Relaxed structures: Fd-3m ZnAl2O4(110) on Fd-3m ZnGa2O4(110)

1 cell of ZnAl2O4(110) on 1 of ZnGa2O4(110), with [1-10] along [1-10]; the film is strained by +3.2% and +3.2% in the plane and −1.6% along its normal. The learned potential PET-MAD placed the film on the substrate, for up to three pairs of terminations. DFT then relaxed up to 6 Å on each side of the interface, with the rest of the substrate held and the rest of the film rigid, and the same atoms of each slab alone.

The interface (28 Al, 28 Ga, 112 O and 28 Zn atoms), relaxed in r2SCAN+rVV10:
196
Lattice="5.8848 0 0 0 8.3223 0 0 0 53.76" pbc="T T F"
O 2.953 4.869 6.605
O 2.944 1.288 6.986
Ga 2.947 3.179 7.029
Zn 2.944 6.181 7.999
O 1.428 7.407 8.309
O 4.459 7.407 8.31
Ga 1.605 0.915 8.388
Ga 4.281 0.913 8.39
O 1.551 2.928 8.355
O 4.336 2.924 8.36
Zn 0 3.943 8.612
O 0.002 0.962 9.494
Ga 0.002 7.223 9.567
O 2.943 1.165 9.759
Ga 2.942 3.124 9.841
O 2.942 5.07 9.87
O 0.001 5.299 9.883
Zn 0 2.032 11.205
O 1.576 3.222 11.242
O 4.307 3.221 11.242
Ga 1.485 5.237 11.223
Ga 4.399 5.237 11.222
O 1.31 7.183 11.207
O 4.574 7.184 11.208
Zn 2.942 8.228 11.281
O 2.942 5.106 12.552
O 0 5.296 12.552
Ga 2.942 3.121 12.686
Ga 0 7.282 12.686
O 0 0.945 12.82
O 2.942 1.135 12.82
Ga 1.471 1.04 14.157
Ga 4.414 1.04 14.157
O 1.605 3.026 14.157
O 4.279 3.026 14.157
Zn 0 4.161 14.157
Zn 2.942 6.242 14.157
O 1.337 7.377 14.157
O 4.548 7.377 14.157
O 0 0.945 15.494
O 2.942 1.135 15.494
Ga 2.942 3.121 15.628
Ga 0 7.282 15.628
O 2.942 5.106 15.763
O 0 5.296 15.763
Zn 2.942 0 17.1
Zn 0 2.081 17.1
O 1.605 3.216 17.1
O 4.279 3.216 17.1
Ga 1.471 5.202 17.1
Ga 4.414 5.202 17.1
O 1.337 7.187 17.1
O 4.548 7.187 17.1
O 2.942 5.106 18.436
O 0 5.296 18.436
Ga 2.942 3.121 18.571
Ga 0 7.282 18.571
O 0 0.945 18.705
O 2.942 1.135 18.705
Ga 1.471 1.04 20.042
Ga 4.414 1.04 20.042
O 1.605 3.026 20.042
O 4.279 3.026 20.042
Zn 0 4.161 20.042
Zn 2.942 6.242 20.042
O 1.337 7.377 20.042
O 4.548 7.377 20.042
O 0 0.945 21.379
O 2.942 1.135 21.379
Ga 2.942 3.121 21.513
Ga 0 7.282 21.513
O 2.942 5.106 21.648
O 0 5.296 21.648
Zn 0 2.082 22.979
O 1.606 3.217 22.977
O 4.278 3.217 22.977
Ga 1.472 5.202 22.978
Ga 4.413 5.202 22.978
O 1.336 7.186 22.984
O 4.549 7.186 22.984
Zn 2.942 8.318 22.974
O 2.942 5.107 24.312
O 0 5.298 24.307
Ga 2.942 3.115 24.437
Ga 0 7.278 24.451
O 5.884 0.94 24.58
O 2.942 1.126 24.582
Ga 1.467 1.033 25.916
Ga 4.416 1.033 25.916
O 1.599 3.029 25.901
O 4.285 3.029 25.901
Zn -0.001 4.183 25.918
Zn 2.942 6.263 25.903
O 1.306 7.364 25.95
O 4.578 7.364 25.949
O 5.884 0.886 27.245
O 2.942 1.159 27.228
Ga 2.942 3.165 27.342
Al 5.884 7.265 27.349
O 2.942 5.158 27.522
O -0.001 5.336 27.508
Zn 5.884 2.142 28.761
O 1.609 3.307 28.809
O 4.274 3.307 28.809
Al 1.467 5.235 28.782
Al 4.416 5.236 28.781
O 1.296 7.159 28.767
O 4.587 7.159 28.767
Zn 2.941 8.276 28.777
O 2.942 5.106 30.034
O 5.884 5.364 30.035
Al 2.941 3.151 30.176
Al 5.884 7.313 30.165
O 5.883 0.938 30.309
O 2.941 1.194 30.304
Al 1.47 1.067 31.567
Al 4.412 1.067 31.567
O 1.643 3.005 31.576
O 4.24 3.006 31.576
Zn 5.884 4.136 31.566
Zn 2.941 6.322 31.573
O 1.298 7.451 31.569
O 4.584 7.452 31.569
O 5.883 0.952 32.818
O 2.941 1.18 32.817
Al 2.941 3.147 32.969
Al 5.883 7.308 32.968
O 2.94 5.115 33.12
O 0 5.341 33.12
Zn 5.883 2.153 34.371
O 1.647 3.276 34.37
O 4.235 3.279 34.371
Al 1.47 5.228 34.371
Al 4.413 5.228 34.37
O 1.292 7.177 34.37
O 4.589 7.178 34.371
Zn 2.941 8.303 34.37
O 2.941 5.113 35.621
O 5.884 5.342 35.621
Al 2.94 3.147 35.772
Al 5.883 7.309 35.773
O 5.883 0.954 35.925
O 2.942 1.18 35.924
Al 1.47 1.067 37.174
Al 4.412 1.066 37.175
O 1.647 3.017 37.175
O 4.234 3.016 37.174
Zn 5.883 4.142 37.174
Zn 2.94 6.314 37.175
O 1.292 7.44 37.175
O 4.59 7.437 37.174
O 5.883 0.952 38.425
O 2.941 1.18 38.425
Al 2.941 3.147 38.577
Al 5.883 7.308 38.576
O 2.94 5.115 38.728
O 0 5.341 38.728
Zn 5.883 2.153 39.979
O 1.647 3.276 39.978
O 4.235 3.279 39.979
Al 1.47 5.228 39.979
Al 4.413 5.228 39.978
O 1.292 7.177 39.978
O 4.589 7.178 39.979
Zn 2.941 8.303 39.978
O 2.941 5.113 41.229
O 5.884 5.342 41.229
Al 2.94 3.147 41.38
Al 5.883 7.309 41.381
O 5.883 0.954 41.532
O 2.942 1.18 41.532
Zn 5.883 4.037 42.718
O 1.325 7.45 42.747
O 4.556 7.451 42.748
Al 1.455 1.109 42.785
Al 4.427 1.109 42.785
O 1.659 3.003 42.778
O 4.222 3.003 42.777
Zn 2.941 6.273 42.792
O 5.883 0.907 44.039
O 2.941 1.204 44.077
Al 5.882 7.335 44.063
O 5.883 5.399 44.156
Al 2.941 3.094 44.389
O 2.942 5.159 44.505
Zn 2.94 8.117 45.304
Al 1.308 5.116 45.426
Al 4.576 5.116 45.428
O 1.506 3.345 45.511
O 4.376 3.345 45.513
O 1.351 7.098 45.485
O 4.53 7.099 45.488
Zn 5.884 2.079 45.916
Al 0 7.314 46.7
O 0 5.48 46.754
O 0.001 0.613 47.159

The strained slab of Fd-3m ZnAl2O4(110) alone (28 Al, 56 O and 14 Zn atoms), relaxed in r2SCAN+rVV10:
98
Lattice="5.8848 0 0 0 8.3223 0 0 0 33.6" pbc="T T F"
O 0.001 0.614 6.827
O 5.883 5.477 7.22
Al 5.884 7.312 7.275
Zn 5.884 2.072 8.072
O 1.508 3.342 8.468
O 4.375 3.342 8.468
Al 1.306 5.11 8.546
Al 4.576 5.11 8.546
O 1.347 7.097 8.496
O 4.535 7.098 8.496
Zn 2.941 8.107 8.678
O 2.941 5.158 9.475
Al 2.941 3.092 9.594
O 5.884 5.395 9.818
O 5.883 0.913 9.936
O 2.941 1.199 9.903
Al 5.884 7.336 9.905
Al 1.455 1.108 11.195
Al 4.427 1.108 11.195
O 1.663 3.003 11.197
O 4.22 3.003 11.198
Zn 2.941 6.274 11.186
O 1.322 7.453 11.227
O 4.56 7.453 11.227
Zn 5.884 4.038 11.26
O 5.884 0.952 12.445
O 2.942 1.181 12.444
Al 2.941 3.148 12.597
Al 5.883 7.308 12.596
O 2.941 5.115 12.748
O 0 5.341 12.748
Zn 5.883 2.153 13.998
O 1.648 3.276 13.997
O 4.235 3.279 13.999
Al 1.47 5.228 13.999
Al 4.413 5.228 13.998
O 1.292 7.177 13.998
O 4.59 7.178 13.999
Zn 2.941 8.303 13.998
O 2.942 5.113 15.249
O 5.884 5.342 15.248
Al 2.941 3.147 15.4
Al 5.884 7.309 15.401
O 5.883 0.954 15.552
O 2.942 1.18 15.552
Al 1.471 1.067 16.802
Al 4.413 1.067 16.802
O 1.647 3.017 16.803
O 4.234 3.016 16.802
Zn 5.884 4.142 16.802
Zn 2.941 6.314 16.802
O 1.293 7.44 16.802
O 4.59 7.438 16.801
O 5.884 0.952 18.053
O 2.942 1.181 18.052
Al 2.941 3.148 18.205
Al 5.883 7.308 18.204
O 2.941 5.115 18.356
O 0 5.341 18.356
Zn 5.883 2.153 19.606
O 1.648 3.276 19.605
O 4.235 3.279 19.607
Al 1.47 5.228 19.607
Al 4.413 5.228 19.606
O 1.292 7.177 19.606
O 4.59 7.178 19.607
Zn 2.941 8.303 19.605
O 2.942 5.113 20.857
O 5.884 5.342 20.856
Al 2.941 3.147 21.008
Al 5.884 7.309 21.009
O 5.883 0.954 21.16
O 2.942 1.18 21.16
Zn 5.883 4.037 22.346
Al 1.455 1.109 22.412
Al 4.427 1.109 22.412
O 1.66 3.004 22.406
O 4.222 3.003 22.405
Zn 2.942 6.273 22.42
O 1.325 7.451 22.375
O 4.557 7.451 22.375
O 5.884 0.907 23.667
O 2.941 1.204 23.704
Al 5.883 7.335 23.691
O 5.884 5.4 23.783
Al 2.942 3.095 24.016
O 2.942 5.159 24.132
Zn 2.94 8.117 24.932
O 1.506 3.346 25.139
O 4.377 3.345 25.14
Al 1.309 5.117 25.054
Al 4.576 5.116 25.056
O 1.352 7.098 25.113
O 4.531 7.099 25.115
Zn -0.001 2.079 25.544
Al 0 7.315 26.327
O 0.001 5.48 26.382
O 0.001 0.613 26.786
